Relaxed crystal structures

CaBiReO6 (P-421m), relaxed in r2SCAN:
{"group": "P-42_1m", "cell": {"a": 5.51, "c": 9.124}, "sites": [["Ca", "2a", 0, 0, 0], ["Bi", "2c", 0, 0.5, 0.2722], ["Re", "2c", 0, 0.5, 0.697], ["O", "4e", 0.2031, 0.7031, 0.1282], ["O", "4e", 0.197, 0.697, 0.793], ["O", "4e", 0.3307, 0.8307, 0.4231]]}

CaBiReO6 (P21), relaxed in r2SCAN:
{"group": "P2_1", "cell": {"a": 5.524, "b": 5.475, "c": 9.069, "beta": 91.98}, "sites": [["Ca", "2a", 0.2435, 0, 0.0067], ["Bi", "2a", 0.2488, 0.4892, 0.7234], ["Re", "2a", 0.2156, 0.458, 0.3002], ["O", "2a", 0.0274, 0.7266, 0.8462], ["O", "2a", 0.0551, 0.3196, 0.4371], ["O", "2a", 0.0598, 0.6929, 0.198], ["O", "2a", 0.4058, 0.6374, 0.4097], ["O", "2a", 0.4173, 0.3204, 0.897], ["O", "2a", 0.4377, 0.2715, 0.2182]]}

KCa2W2ReO12 (C2/c), relaxed in r2SCAN:
{"group": "I2/a", "cell": {"a": 5.266, "b": 35.577, "c": 5.37, "beta": 88.47}, "sites": [["K", "4e", 0.75, 0.0441, 0.5], ["Re", "4e", 0.25, 0.051, 0], ["Ca", "4e", 0.75, 0.1325, 0], ["W", "4e", 0.25, 0.135, 0.5], ["Ca", "4e", 0.25, 0.2108, 0], ["W", "4e", 0.75, 0.2089, 0.5], ["O", "8f", -0.0004, 0.0772, 0.1258], ["O", "8f", 0.36, 0.0218, 0.229], ["O", "8f", 0.0273, 0.1055, 0.6556], ["O", "8f", 0.4173, 0.1599, 0.7411], ["O", "8f", 0.5132, 0.2375, 0.65], ["O", "8f", 0.9128, 0.1829, 0.7358]]}

CsCa2W2ReO12 (C2/c), relaxed in r2SCAN:
{"group": "I2/a", "cell": {"a": 5.337, "b": 37.33, "c": 5.476, "beta": 86.85}, "sites": [["Cs", "4e", 0.75, 0.0437, 0.5], ["Re", "4e", 0.25, 0.0624, 0], ["Ca", "4e", 0.75, 0.1397, 0], ["W", "4e", 0.25, 0.1424, 0.5], ["Ca", "4e", 0.25, 0.2133, 0], ["W", "4e", 0.75, 0.2107, 0.5], ["O", "8f", -0.0098, 0.0869, 0.1051], ["O", "8f", 0.3186, 0.0336, 0.2325], ["O", "8f", 0.0322, 0.1136, 0.6538], ["O", "8f", 0.4148, 0.1654, 0.738], ["O", "8f", 0.5151, 0.2384, 0.6476], ["O", "8f", 0.9096, 0.1865, 0.7319]]}

TlCa2W2ReO12 (C2/c), relaxed in r2SCAN:
{"group": "I2/a", "cell": {"a": 5.277, "b": 36.377, "c": 5.414, "beta": 87.73}, "sites": [["Tl", "4e", 0.75, 0.0457, 0.5], ["Re", "4e", 0.25, 0.0564, 0], ["Ca", "4e", 0.75, 0.1356, 0], ["W", "4e", 0.25, 0.1383, 0.5], ["Ca", "4e", 0.25, 0.2119, 0], ["W", "4e", 0.75, 0.2096, 0.5], ["O", "8f", -0.0055, 0.0818, 0.1213], ["O", "8f", 0.3475, 0.0275, 0.2291], ["O", "8f", 0.0283, 0.1091, 0.6555], ["O", "8f", 0.4171, 0.1623, 0.7392], ["O", "8f", 0.5136, 0.2378, 0.649], ["O", "8f", 0.9126, 0.1845, 0.7344]]}

TlCaVO4 (Pnma), relaxed in r2SCAN:
{"group": "Pnma", "cell": {"a": 7.283, "b": 5.838, "c": 9.726}, "sites": [["Tl", "4c", 0.6548, 0.25, 0.419], ["Ca", "4c", 1.0031, 0.25, 0.7102], ["V", "4c", 0.2136, 0.25, 0.4225], ["O", "4c", -0.0136, 0.25, 0.4552], ["O", "4c", 0.3072, 0.25, 0.5851], ["O", "8d", 0.2694, 0.0034, 0.3333]]}

TlCa2Mo2ReO12 (C2/c), relaxed in r2SCAN:
{"group": "I2/a", "cell": {"a": 5.299, "b": 36.417, "c": 5.384, "beta": 88.34}, "sites": [["Tl", "4e", 0.75, 0.0459, 0.5], ["Re", "4e", 0.25, 0.0561, 0], ["Ca", "4e", 0.75, 0.1356, 0], ["Mo", "4e", 0.25, 0.1373, 0.5], ["Ca", "4e", 0.25, 0.2116, 0], ["Mo", "4e", 0.75, 0.2105, 0.5], ["O", "8f", -0.0043, 0.0816, 0.1188], ["O", "8f", 0.3468, 0.0273, 0.2315], ["O", "8f", 0.0258, 0.109, 0.6517], ["O", "8f", 0.4088, 0.1617, 0.7415], ["O", "8f", 0.5121, 0.2378, 0.6469], ["O", "8f", 0.9044, 0.185, 0.7357]]}

TlCa2VRe2O12 (C2/c), relaxed in r2SCAN:
{"group": "I2/a", "cell": {"a": 5.136, "b": 36.501, "c": 5.408, "beta": 85.74}, "sites": [["Tl", "4e", 0.75, 0.0441, 0.5], ["Re", "4e", 0.25, 0.0583, 0], ["Ca", "4e", 0.75, 0.1342, 0], ["V", "4e", 0.25, 0.1386, 0.5], ["Ca", "4e", 0.25, 0.2089, 0], ["Re", "4e", 0.75, 0.2046, 0.5], ["O", "8f", -0.0184, 0.0825, 0.1317], ["O", "8f", 0.3468, 0.0292, 0.2259], ["O", "8f", 0.0526, 0.1121, 0.6805], ["O", "8f", 0.4501, 0.1648, 0.6943], ["O", "8f", 0.5156, 0.2356, 0.6257], ["O", "8f", 0.9056, 0.1882, 0.7625]]}

TlCa2Mo2ReO12 (P2/c), relaxed in r2SCAN:
{"group": "P2/a", "cell": {"a": 5.371, "b": 36.549, "c": 5.31, "beta": 91.2}, "sites": [["Tl", "2f", 0.75, 0.0508, 0.5], ["Re", "2e", 0.25, 0.0453, 0], ["Tl", "2e", 0.75, 0.144, 0], ["Re", "2f", 0.25, 0.1528, 0.5], ["Ca", "2e", 0.25, 0.2326, 0], ["Mo", "2f", 0.75, 0.2345, 0.5], ["Ca", "2f", 0.25, 0.3085, 0.5], ["Mo", "2e", 0.75, 0.3075, 0], ["Ca", "2f", 0.75, 0.3849, 0.5], ["Mo", "2e", 0.25, 0.3855, 0], ["Ca", "2e", 0.75, 0.4619, 0], ["Mo", "2f", 0.25, 0.4612, 0.5], ["O", "4g", 0.0105, 0.073, 0.098], ["O", "4g", 0.3568, 0.0181, 0.2463], ["O", "4g", 0.0169, 0.124, 0.5964], ["O", "4g", 0.366, 0.1783, 0.7532], ["O", "4g", 0.9008, 0.2063, 0.7237], ["O", "4g", 0.5073, 0.2587, 0.6593], ["O", "4g", 0.5143, 0.2819, 0.1549], ["O", "4g", 0.8971, 0.3346, 0.2366], ["O", "4g", 0.3955, 0.3588, 0.2414], ["O", "4g", 0.0116, 0.4115, 0.1448], ["O", "4g", 0.0113, 0.4352, 0.6447], ["O", "4g", 0.3954, 0.4879, 0.7406]]}

TlCa2Mo2ReO12 (C2/c), relaxed in r2SCAN:
{"group": "C2/c", "cell": {"a": 7.444, "b": 36.423, "c": 5.299, "beta": 133.7}, "sites": [["Tl", "4e", 0, 0.046, 0.25], ["Ca", "4e", 0, 0.3644, 0.25], ["Ca", "4e", 0, 0.7116, 0.25], ["Mo", "4e", 0, 0.2105, 0.25], ["Mo", "4e", 0, 0.8626, 0.25], ["Re", "4e", 0, 0.5561, 0.25], ["O", "8f", 0.1189, 0.4184, 0.6146], ["O", "8f", 0.147, 0.2378, 0.1591], ["O", "8f", 0.1517, 0.109, 0.6775], ["O", "8f", 0.2315, 0.4727, 0.0783], ["O", "8f", 0.2357, 0.185, 0.6401], ["O", "8f", 0.2415, 0.1617, 0.1503]]}

TlCa2Mo2ReO12 (I41/a), relaxed in r2SCAN:
{"group": "I4_1/a", "origin": 2, "cell": {"a": 5.356, "c": 35.934}, "sites": [["Re", "4a", 0, 0.25, 0.125], ["Tl", "4b", 0, 0.25, 0.625], ["Mo", "8e", 0, 0.75, 0.2147], ["Ca", "8e", 0.5, 0.25, 0.2116], ["O", "16f", 0.2441, 0.3531, 0.1526], ["O", "16f", 0.2171, 0.9013, 0.1861], ["O", "16f", 0.1728, 0.5075, 0.2386]]}
